Relaxed surfaces of NdMgNi4H4 (Pmn21)

Miller indices refer to the conventional cell with roughly a = 5.1 Å, b = 5.5 Å, c = 7.3 Å. A slab's termination, or an adsorbate's site, needn't be the most stable one. Unless it was free, the lattice is the bulk crystal's, which may come from another functional.

A (110) slab with CO2H added as an adsorbate (1 C, 49 H, 12 Mg, 12 Nd, 48 Ni and 2 O atoms, net moment 0.1 μB), relaxed in r2SCAN with the first 60 atoms held:
124
Lattice="7.3184 0 0 0 14.8341 0 0 0 26.8336" pbc="T T F"
H 1.923 2.681 6.634
H 1.923 10.098 6.634
H 3.82 4.342 6.65
H 3.82 11.759 6.65
Mg 1.847 4.627 7.021
H 5.914 5.22 7.034
Mg 1.847 12.044 7.021
H 5.914 12.637 7.034
H 1.297 0.57 7.097
H 1.297 7.987 7.097
Ni 4.385 5.349 7.709
Ni 4.385 12.766 7.709
Ni 1.003 2.09 7.773
Ni 6.52 3.935 7.807
Ni 2.519 7.269 7.845
Ni 1.003 9.507 7.773
Ni 6.52 11.352 7.807
Ni 2.519 14.686 7.845
Nd 3.795 2.439 8.174
Nd 3.795 9.856 8.174
H 5.555 0.897 8.462
H 5.555 8.314 8.462
Nd 7.22 6.627 8.613
Nd 7.22 14.044 8.613
Ni 4.523 7.229 9.29
Ni 4.523 14.646 9.29
Ni 6.49 1.987 9.358
Ni 2.744 5.526 9.395
Ni 6.49 9.404 9.358
Ni 2.744 12.943 9.395
Ni 0.802 3.766 9.503
Ni 0.802 11.183 9.503
H 2.448 3.927 9.6
H 2.448 11.345 9.6
Mg 5.242 4.439 10.117
Mg 5.242 11.856 10.117
H 3.732 0.933 10.205
H 3.732 8.35 10.205
H 1.813 6.527 10.286
H 1.813 13.944 10.286
Mg 1.674 1.25 10.416
H 5.555 6.633 10.422
Mg 1.674 8.667 10.416
H 5.555 14.051 10.422
H 0.07 4.842 10.469
H 0.07 12.259 10.469
H 6.046 1.729 10.911
H 6.046 9.146 10.911
Ni 4.463 1.982 11.206
Ni 2.792 3.726 11.178
Ni 4.463 9.399 11.206
Ni 2.792 11.143 11.178
Ni 6.471 0.221 11.369
Ni 6.471 7.638 11.369
Ni 0.88 5.905 11.453
Ni 0.88 13.322 11.453
Nd 3.672 6.562 12.033
Nd 3.672 13.979 12.033
H 1.888 4.791 12.097
H 1.888 12.208 12.097
H 5.542 4.889 12.238
H 5.546 12.306 12.24
Nd 0.005 3.122 12.297
Nd 0.016 10.551 12.319
Ni 4.533 3.775 12.884
Ni 4.541 11.194 12.884
Ni 2.803 2.046 12.956
Ni 2.82 9.459 12.961
Ni 0.797 0.299 13.091
Ni 6.451 5.955 13.149
Ni 0.812 7.696 13.122
Ni 6.443 13.381 13.16
H 2.376 0.546 13.399
H 2.39 7.953 13.42
Mg 5.384 1.004 13.933
H 1.877 3.019 13.919
H 3.722 4.829 13.866
Mg 5.343 8.422 13.914
H 1.922 10.473 13.895
H 3.742 12.263 13.875
H 0.084 1.294 14.131
H 5.461 3.148 14.053
H 0.069 8.726 14.132
H 5.503 10.621 14.066
Mg 1.582 5.234 14.207
Mg 1.538 12.732 14.252
H 6.119 5.751 14.73
Ni 4.469 5.904 14.821
H 6.146 13.219 14.781
Ni 4.48 13.38 14.809
Ni 6.4 4.151 14.925
Ni 2.729 0.231 14.958
Ni 0.826 2.421 15.037
Ni 2.846 7.692 14.971
Ni 0.9 9.839 15.003
Ni 6.424 11.615 14.991
Nd 3.528 3.033 15.717
Nd 3.6 10.499 15.69
H 1.837 1.345 15.859
H 1.934 8.79 15.866
Nd 0.172 7.23 16.167
Ni 4.624 0.306 16.436
Ni 6.101 2.36 16.43
Ni 6.2 9.768 16.422
Ni 2.862 5.731 16.512
Ni 4.678 7.579 16.542
Nd 0.107 14.702 16.491
Ni 0.722 4.311 16.606
Ni 0.836 11.69 16.56
Ni 2.935 13.18 16.596
H 4.988 9.112 17.219
H 2.233 4.454 17.288
Mg 5.508 5.042 17.281
H 2.323 11.83 17.277
H 4.238 13.803 17.29
H 5.043 1.614 17.37
H 0.362 12.621 17.635
H 0.16 5.301 17.672
H 5.599 6.987 17.678
Mg 5.727 12.075 17.72
O 7.096 14.684 18.835
O 5.86 12.936 19.491
C 6.519 13.984 19.705
H 6.596 14.321 20.749

A (110) slab (48 H, 12 Mg, 12 Nd and 48 Ni atoms, net moment 0.3 μB), relaxed in r2SCAN with the first 60 atoms held:
120
Lattice="7.3184 0 0 0 14.8341 0 0 0 26.8336" pbc="T T F"
H 1.923 2.681 6.634
H 1.923 10.098 6.634
H 3.82 4.342 6.65
H 3.82 11.759 6.65
Mg 1.847 4.627 7.021
H 5.914 5.22 7.034
Mg 1.847 12.044 7.021
H 5.914 12.637 7.034
H 1.297 0.57 7.097
H 1.297 7.987 7.097
Ni 4.385 5.349 7.709
Ni 4.385 12.766 7.709
Ni 1.003 2.09 7.773
Ni 6.52 3.935 7.807
Ni 2.519 7.269 7.845
Ni 1.003 9.507 7.773
Ni 6.52 11.352 7.807
Ni 2.519 14.686 7.845
Nd 3.795 2.439 8.174
Nd 3.795 9.856 8.174
H 5.555 0.897 8.462
H 5.555 8.314 8.462
Nd 7.22 6.627 8.613
Nd 7.22 14.044 8.613
Ni 4.523 7.229 9.29
Ni 4.523 14.646 9.29
Ni 6.49 1.987 9.358
Ni 2.744 5.526 9.395
Ni 6.49 9.404 9.358
Ni 2.744 12.943 9.395
Ni 0.802 3.766 9.503
Ni 0.802 11.183 9.503
H 2.448 3.927 9.6
H 2.448 11.345 9.6
Mg 5.242 4.439 10.117
Mg 5.242 11.856 10.117
H 3.732 0.933 10.205
H 3.732 8.35 10.205
H 1.813 6.527 10.286
H 1.813 13.944 10.286
Mg 1.674 1.25 10.416
H 5.555 6.633 10.422
Mg 1.674 8.667 10.416
H 5.555 14.051 10.422
H 0.07 4.842 10.469
H 0.07 12.259 10.469
H 6.046 1.729 10.911
H 6.046 9.146 10.911
Ni 4.463 1.982 11.206
Ni 2.792 3.726 11.178
Ni 4.463 9.399 11.206
Ni 2.792 11.143 11.178
Ni 6.471 0.221 11.369
Ni 6.471 7.638 11.369
Ni 0.88 5.905 11.453
Ni 0.88 13.322 11.453
Nd 3.672 6.562 12.033
Nd 3.672 13.979 12.033
H 1.888 4.791 12.097
H 1.888 12.208 12.097
H 5.527 4.842 12.199
H 5.562 12.326 12.232
Nd 0.045 3.131 12.317
Nd 7.316 10.541 12.29
Ni 4.524 3.77 12.888
Ni 2.803 9.478 12.945
Ni 4.542 11.213 12.854
Ni 2.812 2.045 12.978
Ni 0.825 7.705 13.04
Ni 0.803 0.282 13.133
Ni 6.422 5.915 13.084
Ni 6.461 13.359 13.188
H 2.385 0.535 13.437
H 2.388 7.959 13.386
H 3.734 12.278 13.836
Mg 5.339 1.021 13.931
H 1.923 3.056 13.94
H 3.705 4.825 13.87
H 1.847 10.449 13.93
H 5.453 3.131 14.042
H 0.178 8.81 13.971
H 5.483 10.511 13.993
H 0.108 1.351 14.138
Mg 5.624 8.257 14.12
Mg 1.57 12.658 14.211
Mg 1.377 5.444 14.363
H 6.137 5.756 14.7
Ni 4.483 5.926 14.786
H 6.132 13.064 14.763
Ni 4.487 13.321 14.837
Ni 6.391 4.124 14.928
Ni 2.819 7.659 14.921
Ni 2.853 0.274 14.986
Ni 6.38 11.449 14.99
Ni 0.88 2.493 15.068
Ni 0.84 9.803 15.059
Nd 3.605 10.496 15.611
Nd 3.56 3.101 15.748
H 1.987 8.845 15.69
H 1.921 1.378 15.87
Nd 0.148 14.67 16.144
Ni 6.17 2.332 16.437
Ni 2.928 5.776 16.536
Ni 4.616 7.711 16.472
Ni 6.243 9.561 16.539
Ni 2.863 13.123 16.513
Ni 4.676 0.149 16.568
Ni 0.762 11.675 16.613
Ni 0.73 4.42 16.655
H 6.192 7.89 16.801
Mg 5.639 5.399 17.051
H 4.958 1.664 17.243
Nd 1.171 7.48 17.224
H 4.783 9.204 17.251
H 2.281 11.8 17.272
Mg 5.553 12.422 17.276
H 2.252 4.597 17.376
H 0.221 12.728 17.63
H 5.601 14.363 17.694
H 0.114 5.422 17.758

A (110) slab with CO2H added as an adsorbate (1 C, 49 H, 12 Mg, 12 Nd, 48 Ni and 2 O atoms, net moment 0.2 μB), relaxed in r2SCAN with the first 60 atoms held:
124
Lattice="7.3184 0 0 0 14.8341 0 0 0 26.8336" pbc="T T F"
H 1.923 2.681 6.634
H 1.923 10.098 6.634
H 3.82 4.342 6.65
H 3.82 11.759 6.65
Mg 1.847 4.627 7.021
H 5.914 5.22 7.034
Mg 1.847 12.044 7.021
H 5.914 12.637 7.034
H 1.297 0.57 7.097
H 1.297 7.987 7.097
Ni 4.385 5.349 7.709
Ni 4.385 12.766 7.709
Ni 1.003 2.09 7.773
Ni 6.52 3.935 7.807
Ni 2.519 7.269 7.845
Ni 1.003 9.507 7.773
Ni 6.52 11.352 7.807
Ni 2.519 14.686 7.845
Nd 3.795 2.439 8.174
Nd 3.795 9.856 8.174
H 5.555 0.897 8.462
H 5.555 8.314 8.462
Nd 7.22 6.627 8.613
Nd 7.22 14.044 8.613
Ni 4.523 7.229 9.29
Ni 4.523 14.646 9.29
Ni 6.49 1.987 9.358
Ni 2.744 5.526 9.395
Ni 6.49 9.404 9.358
Ni 2.744 12.943 9.395
Ni 0.802 3.766 9.503
Ni 0.802 11.183 9.503
H 2.448 3.927 9.6
H 2.448 11.345 9.6
Mg 5.242 4.439 10.117
Mg 5.242 11.856 10.117
H 3.732 0.933 10.205
H 3.732 8.35 10.205
H 1.813 6.527 10.286
H 1.813 13.944 10.286
Mg 1.674 1.25 10.416
H 5.555 6.633 10.422
Mg 1.674 8.667 10.416
H 5.555 14.051 10.422
H 0.07 4.842 10.469
H 0.07 12.259 10.469
H 6.046 1.729 10.911
H 6.046 9.146 10.911
Ni 4.463 1.982 11.206
Ni 2.792 3.726 11.178
Ni 4.463 9.399 11.206
Ni 2.792 11.143 11.178
Ni 6.471 0.221 11.369
Ni 6.471 7.638 11.369
Ni 0.88 5.905 11.453
Ni 0.88 13.322 11.453
Nd 3.672 6.562 12.033
Nd 3.672 13.979 12.033
H 1.888 4.791 12.097
H 1.888 12.208 12.097
H 5.546 4.89 12.239
H 5.543 12.313 12.247
Nd 0.012 3.124 12.302
Nd 7.315 10.547 12.312
Ni 4.536 3.776 12.887
Ni 4.546 11.201 12.914
Ni 2.795 2.058 12.972
Ni 2.818 9.47 12.966
Ni 0.789 0.294 13.1
Ni 0.809 7.695 13.106
Ni 6.454 5.954 13.152
Ni 6.455 13.377 13.163
H 2.364 0.554 13.384
H 2.387 7.96 13.407
Mg 5.354 1.042 13.9
H 3.725 4.837 13.869
Mg 5.326 8.445 13.922
H 1.904 10.475 13.894
H 3.76 12.289 13.899
H 1.842 3.016 13.966
H 0.079 1.289 14.146
H 5.47 3.162 14.059
H 0.072 8.724 14.106
H 5.504 10.644 14.126
Mg 1.59 5.238 14.197
Mg 1.56 12.682 14.18
H 6.101 5.755 14.732
Ni 4.461 5.92 14.826
H 6.141 13.228 14.757
Ni 4.492 13.402 14.848
Ni 2.752 0.266 14.945
Ni 6.412 4.162 14.941
Ni 2.836 7.709 14.96
Ni 0.877 9.828 14.993
Ni 0.796 2.422 15.091
Ni 6.429 11.656 15.067
Nd 3.546 3.077 15.748
Nd 3.564 10.504 15.709
H 1.851 1.376 15.871
H 1.908 8.789 15.861
Nd 0.147 7.22 16.149
Nd 0.129 14.631 16.269
Ni 4.628 0.341 16.393
Ni 6.132 9.731 16.428
Ni 2.831 5.773 16.494
Ni 4.669 7.592 16.539
Ni 0.968 11.679 16.546
Ni 2.811 13.235 16.474
Ni 6.131 2.479 16.623
Ni 0.751 4.364 16.61
H 6.586 11.297 16.724
H 4.932 9.09 17.249
H 2.26 4.505 17.32
Mg 5.501 5.069 17.315
H 5.677 1.083 17.365
H 2.334 12.027 17.437
H 5.092 3.196 17.605
Mg 5.096 12.774 17.604
H 0.138 5.355 17.678
H 5.572 6.994 17.687
O 7.017 13.681 18.437
C 6.569 13.219 19.536
O 5.489 12.593 19.589
H 7.16 13.382 20.446

A (110) slab with CO2H added as an adsorbate (1 C, 49 H, 12 Mg, 12 Nd, 48 Ni and 2 O atoms, net moment 0.3 μB), relaxed in r2SCAN with the first 60 atoms held:
124
Lattice="7.3184 0 0 0 14.8341 0 0 0 26.8336" pbc="T T F"
H 1.923 2.681 6.634
H 1.923 10.098 6.634
H 3.82 4.342 6.65
H 3.82 11.759 6.65
Mg 1.847 4.627 7.021
H 5.914 5.22 7.034
Mg 1.847 12.044 7.021
H 5.914 12.637 7.034
H 1.297 0.57 7.097
H 1.297 7.987 7.097
Ni 4.385 5.349 7.709
Ni 4.385 12.766 7.709
Ni 1.003 2.09 7.773
Ni 6.52 3.935 7.807
Ni 2.519 7.269 7.845
Ni 1.003 9.507 7.773
Ni 6.52 11.352 7.807
Ni 2.519 14.686 7.845
Nd 3.795 2.439 8.174
Nd 3.795 9.856 8.174
H 5.555 0.897 8.462
H 5.555 8.314 8.462
Nd 7.22 6.627 8.613
Nd 7.22 14.044 8.613
Ni 4.523 7.229 9.29
Ni 4.523 14.646 9.29
Ni 6.49 1.987 9.358
Ni 2.744 5.526 9.395
Ni 6.49 9.404 9.358
Ni 2.744 12.943 9.395
Ni 0.802 3.766 9.503
Ni 0.802 11.183 9.503
H 2.448 3.927 9.6
H 2.448 11.345 9.6
Mg 5.242 4.439 10.117
Mg 5.242 11.856 10.117
H 3.732 0.933 10.205
H 3.732 8.35 10.205
H 1.813 6.527 10.286
H 1.813 13.944 10.286
Mg 1.674 1.25 10.416
H 5.555 6.633 10.422
Mg 1.674 8.667 10.416
H 5.555 14.051 10.422
H 0.07 4.842 10.469
H 0.07 12.259 10.469
H 6.046 1.729 10.911
H 6.046 9.146 10.911
Ni 4.463 1.982 11.206
Ni 2.792 3.726 11.178
Ni 4.463 9.399 11.206
Ni 2.792 11.143 11.178
Ni 6.471 0.221 11.369
Ni 6.471 7.638 11.369
Ni 0.88 5.905 11.453
Ni 0.88 13.322 11.453
Nd 3.672 6.562 12.033
Nd 3.672 13.979 12.033
H 1.888 4.791 12.097
H 1.888 12.208 12.097
H 5.529 12.271 12.203
Nd 7.309 3.132 12.284
H 5.541 4.894 12.259
Nd 0.043 10.555 12.314
Ni 4.526 3.773 12.893
Ni 4.527 11.19 12.884
Ni 0.826 0.299 13.024
Ni 2.811 2.059 12.967
Ni 2.808 9.464 12.968
Ni 0.805 7.697 13.126
Ni 6.428 13.347 13.092
Ni 6.457 5.947 13.172
H 2.386 0.541 13.392
H 2.386 7.952 13.418
H 3.725 4.818 13.885
Mg 5.331 8.44 13.917
H 1.915 10.476 13.919
H 3.726 12.254 13.874
H 0.156 1.395 13.958
H 1.886 3.02 13.977
H 5.457 10.556 14.041
Mg 5.572 0.916 14.107
H 5.402 3.094 14.08
H 0.095 8.765 14.123
Mg 1.627 5.193 14.21
Mg 1.376 12.878 14.372
H 6.106 5.688 14.744
H 6.201 13.184 14.717
Ni 4.463 5.883 14.842
Ni 4.532 13.336 14.789
Ni 2.872 0.214 14.911
Ni 6.371 4.081 14.937
Ni 6.41 11.548 14.911
Ni 0.798 2.416 15.028
Ni 2.85 7.701 14.967
Ni 0.879 9.895 15.051
H 1.874 1.325 15.581
Nd 3.544 10.515 15.72
Nd 3.532 2.938 15.948
H 1.914 8.791 15.861
Nd 0.141 7.245 16.11
Ni 6.169 9.781 16.434
Ni 4.725 0.167 16.46
Ni 2.85 5.758 16.507
Ni 2.928 13.208 16.518
Ni 6.241 2.356 16.609
Ni 0.758 4.332 16.565
Ni 4.669 7.578 16.551
Ni 0.746 11.8 16.636
Mg 5.621 12.634 17.118
H 4.95 9.097 17.217
Nd 0.937 0.203 17.263
H 5.921 0.883 17.298
H 2.225 4.519 17.315
Mg 5.534 5.031 17.28
H 2.265 11.985 17.326
H 5.259 3.104 17.631
H 0.169 5.335 17.606
H 5.6 6.973 17.676
H 0.134 12.809 17.708
O 2.713 1.83 18.031
C 2.478 1.542 19.247
O 1.601 0.708 19.565
H 3.067 2.044 20.027

A (110) slab with CO2H added as an adsorbate (1 C, 49 H, 12 Mg, 12 Nd, 48 Ni and 2 O atoms, net moment 1.1 μB), relaxed in r2SCAN with the first 60 atoms held:
124
Lattice="7.3184 0 0 0 14.8341 0 0 0 26.8336" pbc="T T F"
H 1.923 2.681 6.634
H 1.923 10.098 6.634
H 3.82 4.342 6.65
H 3.82 11.759 6.65
Mg 1.847 4.627 7.021
H 5.914 5.22 7.034
Mg 1.847 12.044 7.021
H 5.914 12.637 7.034
H 1.297 0.57 7.097
H 1.297 7.987 7.097
Ni 4.385 5.349 7.709
Ni 4.385 12.766 7.709
Ni 1.003 2.09 7.773
Ni 6.52 3.935 7.807
Ni 2.519 7.269 7.845
Ni 1.003 9.507 7.773
Ni 6.52 11.352 7.807
Ni 2.519 14.686 7.845
Nd 3.795 2.439 8.174
Nd 3.795 9.856 8.174
H 5.555 0.897 8.462
H 5.555 8.314 8.462
Nd 7.22 6.627 8.613
Nd 7.22 14.044 8.613
Ni 4.523 7.229 9.29
Ni 4.523 14.646 9.29
Ni 6.49 1.987 9.358
Ni 2.744 5.526 9.395
Ni 6.49 9.404 9.358
Ni 2.744 12.943 9.395
Ni 0.802 3.766 9.503
Ni 0.802 11.183 9.503
H 2.448 3.927 9.6
H 2.448 11.345 9.6
Mg 5.242 4.439 10.117
Mg 5.242 11.856 10.117
H 3.732 0.933 10.205
H 3.732 8.35 10.205
H 1.813 6.527 10.286
H 1.813 13.944 10.286
Mg 1.674 1.25 10.416
H 5.555 6.633 10.422
Mg 1.674 8.667 10.416
H 5.555 14.051 10.422
H 0.07 4.842 10.469
H 0.07 12.259 10.469
H 6.046 1.729 10.911
H 6.046 9.146 10.911
Ni 4.463 1.982 11.206
Ni 2.792 3.726 11.178
Ni 4.463 9.399 11.206
Ni 2.792 11.143 11.178
Ni 6.471 0.221 11.369
Ni 6.471 7.638 11.369
Ni 0.88 5.905 11.453
Ni 0.88 13.322 11.453
Nd 3.672 6.562 12.033
Nd 3.672 13.979 12.033
H 1.888 4.791 12.097
H 1.888 12.208 12.097
H 5.57 4.898 12.229
H 5.523 12.257 12.197
Nd 0.016 3.119 12.317
Nd 0.052 10.562 12.321
Ni 4.558 3.804 12.877
Ni 4.517 11.187 12.889
Ni 0.823 0.311 13.047
Ni 2.847 2.066 12.978
Ni 2.791 9.474 12.971
Ni 0.767 7.701 13.127
Ni 6.423 13.333 13.078
Ni 6.453 5.946 13.194
H 2.384 0.551 13.397
H 2.353 7.972 13.374
H 1.976 3.064 13.949
H 3.762 4.901 13.868
Mg 5.315 8.493 13.87
H 3.679 12.229 13.861
Mg 5.535 0.873 13.985
H 5.519 3.123 14.034
H 1.884 10.422 13.969
H 5.44 10.557 14.047
H 0.19 1.359 14.074
H 0.069 8.736 14.142
Mg 1.612 5.248 14.179
Mg 1.361 12.916 14.39
H 6.14 13.149 14.69
H 6.056 5.552 14.755
Ni 4.486 6.017 14.832
Ni 4.475 13.329 14.758
Ni 2.863 0.282 14.928
Ni 2.698 7.701 14.942
Ni 6.4 11.526 14.921
Ni 1.001 2.372 15.044
Ni 6.499 4.002 15.019
Ni 0.836 9.845 15.095
Nd 3.74 3.223 15.723
H 2.148 1.477 15.771
Nd 3.507 10.532 15.753
H 1.806 8.726 15.922
Nd 7.265 7.08 16.12
Ni 4.666 0.266 16.409
Ni 6.38 1.962 16.374
Ni 4.625 7.843 16.383
Ni 6.143 9.741 16.448
Ni 2.779 5.828 16.478
Ni 2.946 13.197 16.525
H 6.277 0.303 16.551
Ni 0.909 4.286 16.582
H 4.376 6.218 16.593
Ni 0.745 11.817 16.645
Mg 5.668 12.808 17.019
H 4.997 1.763 17.234
H 2.361 4.495 17.337
Nd 1.186 0.137 17.355
H 5.04 9.046 17.41
H 2.258 12.029 17.378
H 0.182 5.166 17.686
H 0.136 12.862 17.714
Mg 6.687 3.456 18.262
O 1.066 1.059 19.543
O 7.075 2.802 20.065
C 0.488 1.822 20.356
H 0.634 1.617 21.427

A (110) slab (48 H, 12 Mg, 12 Nd and 48 Ni atoms, net moment 0.9 μB), relaxed in r2SCAN with the first 60 atoms held:
120
Lattice="7.3184 0 0 0 14.8341 0 0 0 26.8336" pbc="T T F"
H 1.923 2.681 6.634
H 1.923 10.098 6.634
H 3.82 4.342 6.65
H 3.82 11.759 6.65
Mg 1.847 4.627 7.021
H 5.914 5.22 7.034
Mg 1.847 12.044 7.021
H 5.914 12.637 7.034
H 1.297 0.57 7.097
H 1.297 7.987 7.097
Ni 4.385 5.349 7.709
Ni 4.385 12.766 7.709
Ni 1.003 2.09 7.773
Ni 6.52 3.935 7.807
Ni 2.519 7.269 7.845
Ni 1.003 9.507 7.773
Ni 6.52 11.352 7.807
Ni 2.519 14.686 7.845
Nd 3.795 2.439 8.174
Nd 3.795 9.856 8.174
H 5.555 0.897 8.462
H 5.555 8.314 8.462
Nd 7.22 6.627 8.613
Nd 7.22 14.044 8.613
Ni 4.523 7.229 9.29
Ni 4.523 14.646 9.29
Ni 6.49 1.987 9.358
Ni 2.744 5.526 9.395
Ni 6.49 9.404 9.358
Ni 2.744 12.943 9.395
Ni 0.802 3.766 9.503
Ni 0.802 11.183 9.503
H 2.448 3.927 9.6
H 2.448 11.345 9.6
Mg 5.242 4.439 10.117
Mg 5.242 11.856 10.117
H 3.732 0.933 10.205
H 3.732 8.35 10.205
H 1.813 6.527 10.286
H 1.813 13.944 10.286
Mg 1.674 1.25 10.416
H 5.555 6.633 10.422
Mg 1.674 8.667 10.416
H 5.555 14.051 10.422
H 0.07 4.842 10.469
H 0.07 12.259 10.469
H 6.046 1.729 10.911
H 6.046 9.146 10.911
Ni 4.463 1.982 11.206
Ni 2.792 3.726 11.178
Ni 4.463 9.399 11.206
Ni 2.792 11.143 11.178
Ni 6.471 0.221 11.369
Ni 6.471 7.638 11.369
Ni 0.88 5.905 11.453
Ni 0.88 13.322 11.453
Nd 3.672 6.562 12.033
Nd 3.672 13.979 12.033
H 1.888 4.791 12.097
H 1.888 12.208 12.097
H 5.546 4.892 12.239
Nd 0.013 3.13 12.3
Nd 7.311 10.537 12.316
H 5.537 12.306 12.258
Ni 4.54 3.775 12.885
Ni 4.532 11.194 12.919
Ni 2.8 2.058 12.967
Ni 2.804 9.467 12.974
Ni 0.804 0.296 13.1
Ni 0.802 7.69 13.11
Ni 6.45 5.956 13.152
Ni 6.463 13.375 13.16
H 2.383 0.55 13.398
H 2.379 7.955 13.416
Mg 5.343 1.038 13.895
H 3.725 4.833 13.865
Mg 5.29 8.458 13.939
H 1.881 10.462 13.918
H 3.734 12.274 13.899
H 1.872 3.044 13.953
H 0.092 1.342 14.105
H 5.478 3.164 14.059
H 0.044 8.703 14.109
H 5.446 10.596 14.138
Mg 1.599 5.233 14.204
Mg 1.607 12.657 14.166
H 6.083 5.749 14.724
H 6.133 13.18 14.737
Ni 4.446 5.914 14.831
Ni 4.49 13.375 14.831
Ni 2.823 0.301 14.949
Ni 6.418 4.165 14.949
Ni 2.807 7.702 14.976
Ni 0.854 9.805 15.011
Ni 6.416 11.6 15
Ni 0.832 2.455 15.076
Nd 3.587 3.068 15.756
Nd 3.483 10.503 15.762
H 1.909 1.41 15.868
H 1.864 8.767 15.896
Nd 0.107 7.196 16.139
Nd 0.2 14.653 16.086
Ni 6.051 9.695 16.42
Ni 4.706 0.226 16.469
Ni 2.831 5.76 16.511
Ni 2.869 13.265 16.532
Ni 6.181 2.469 16.631
Ni 0.758 4.365 16.619
Ni 4.632 7.565 16.561
H 6.746 11.138 16.634
Ni 0.885 11.853 16.551
H 5.82 1.021 17.344
H 2.275 4.482 17.326
Mg 5.508 5.041 17.347
H 4.881 9.057 17.277
Mg 5.352 12.617 17.323
H 2.127 12.221 17.52
H 5.119 3.151 17.621
H 0.148 5.352 17.696
H 5.547 6.97 17.702

A (110) slab (48 H, 12 Mg, 12 Nd and 48 Ni atoms), relaxed in r2SCAN:
120
Lattice="7.3184 0 0 0 14.8341 0 0 0 26.8336" pbc="T T F"
H 1.923 2.681 7.884
H 3.82 4.342 7.9
H 1.923 10.098 7.884
H 3.82 11.759 7.9
H 1.297 0.57 8.347
Mg 1.847 4.627 8.271
H 5.914 5.22 8.284
H 1.297 7.987 8.347
Mg 1.847 12.044 8.271
H 5.914 12.637 8.284
Ni 1.003 2.09 9.023
Ni 4.385 5.349 8.959
Ni 1.003 9.507 9.023
Ni 4.385 12.766 8.959
Ni 6.52 3.935 9.057
Ni 2.519 7.269 9.095
Ni 6.52 11.352 9.057
Ni 2.519 14.686 9.095
Nd 3.795 2.439 9.424
Nd 3.795 9.856 9.424
H 5.555 0.897 9.712
H 5.555 8.314 9.712
Nd 7.22 6.627 9.863
Nd 7.22 14.044 9.863
Ni 4.523 7.229 10.54
Ni 4.523 14.646 10.54
Ni 6.49 1.987 10.607
Ni 2.744 5.526 10.644
Ni 6.49 9.404 10.607
Ni 2.744 12.943 10.644
Ni 0.802 3.766 10.753
H 2.448 3.927 10.85
Ni 0.802 11.183 10.753
H 2.448 11.344 10.85
Mg 5.242 4.439 11.367
Mg 5.242 11.856 11.367
H 3.732 0.933 11.455
H 1.813 6.527 11.536
H 3.732 8.35 11.455
H 1.813 13.944 11.536
Mg 1.674 1.25 11.666
H 0.07 4.842 11.719
H 5.555 6.633 11.672
Mg 1.674 8.667 11.666
H 0.07 12.259 11.719
H 5.555 14.051 11.672
H 6.046 1.729 12.161
H 6.046 9.146 12.161
Ni 2.792 3.726 12.428
Ni 2.792 11.143 12.428
Ni 4.463 1.982 12.456
Ni 4.463 9.399 12.456
Ni 6.471 0.221 12.619
Ni 6.471 7.638 12.619
Ni 0.88 5.905 12.703
Ni 0.88 13.322 12.703
H 1.888 4.791 13.347
Nd 3.672 6.562 13.283
H 1.888 12.208 13.347
Nd 3.672 13.979 13.283
H 5.547 4.893 13.487
H 5.547 12.31 13.487
Nd 0.012 3.122 13.551
Nd 0.012 10.539 13.551
Ni 4.539 3.779 14.131
Ni 4.539 11.196 14.131
Ni 2.811 2.046 14.215
Ni 2.811 9.463 14.215
Ni 0.803 0.285 14.378
Ni 6.451 5.958 14.405
Ni 0.803 7.702 14.378
Ni 6.451 13.375 14.405
H 2.387 0.538 14.673
H 2.387 7.955 14.673
H 3.729 4.842 15.114
H 3.729 12.259 15.114
Mg 5.333 1.017 15.168
H 1.895 3.05 15.161
Mg 5.333 8.434 15.168
H 1.895 10.468 15.161
H 5.473 3.157 15.297
H 5.473 10.574 15.297
H 0.073 1.334 15.379
H 0.073 8.751 15.379
Mg 1.582 5.245 15.467
Mg 1.582 12.662 15.467
H 6.107 5.757 15.984
H 6.107 13.174 15.984
Ni 4.461 5.918 16.081
Ni 4.461 13.335 16.081
Ni 2.831 0.28 16.226
Ni 6.403 4.158 16.189
Ni 2.831 7.697 16.226
Ni 6.403 11.575 16.189
Ni 0.864 2.455 16.294
Ni 0.864 9.872 16.294
Nd 3.561 3.057 16.971
Nd 3.561 10.474 16.971
H 1.896 1.37 17.121
H 1.896 8.787 17.121
Nd 0.136 7.245 17.41
Nd 0.136 14.662 17.41
Ni 6.178 2.415 17.739
Ni 6.178 9.832 17.739
Ni 4.663 0.177 17.811
Ni 2.861 5.749 17.777
Ni 4.663 7.594 17.811
Ni 2.861 13.166 17.777
Ni 0.726 4.335 17.875
Ni 0.726 11.752 17.875
H 4.956 1.697 18.487
H 2.254 4.464 18.55
H 4.956 9.114 18.487
H 2.254 11.881 18.55
Mg 5.507 5.057 18.562
Mg 5.507 12.474 18.562
H 0.161 5.342 18.933
H 5.582 7.003 18.949
H 0.161 12.759 18.933
H 5.582 14.42 18.949

A (010) slab (16 H, 4 Mg, 4 Nd and 16 Ni atoms, net moment 1.5 μB), relaxed in r2SCAN with the first 15 atoms held:
40
Lattice="5.0464 0 0 0 7.3184 0 0 0 26.1083" pbc="T T F"
Ni 0 4.538 11.426
H 1.27 1.87 11.643
H 3.776 1.87 11.643
H 1.253 5.529 11.786
H 3.793 5.529 11.786
Ni 2.523 0.879 12.002
Nd 2.523 3.66 12.822
H 0 3.728 12.913
Ni 1.299 6.434 13.196
Ni 3.748 6.434 13.196
Mg 0 1.624 13.423
H 0 6.012 14.071
Ni 0 4.408 14.393
Ni 2.523 0.749 14.471
H 2.523 2.352 14.793
H 0 5.43 7.559
Mg 0 1.831 8.099
Ni 1.225 6.528 8.097
Ni 3.821 6.528 8.097
Ni 0 4.613 9.028
Ni 2.523 0.866 9.152
H 2.523 2.566 9.222
Mg 2.523 4.953 9.662
Ni 1.216 2.783 10.228
Ni 3.831 2.783 10.228
H 2.523 0.104 10.561
Nd 0 7.254 10.565
Mg 2.523 5.296 15.462
Ni 1.205 2.752 15.587
Ni 3.841 2.752 15.587
H 2.523 7.252 15.897
Nd 0 0.038 16.284
Ni 0 4.431 16.82
Ni 2.523 1.212 16.959
H 1.222 5.396 17.172
H 3.824 5.396 17.172
H 1.374 1.133 17.991
H 3.673 1.133 17.991
Nd 2.523 3.462 18.068
H 0 3.786 18.274
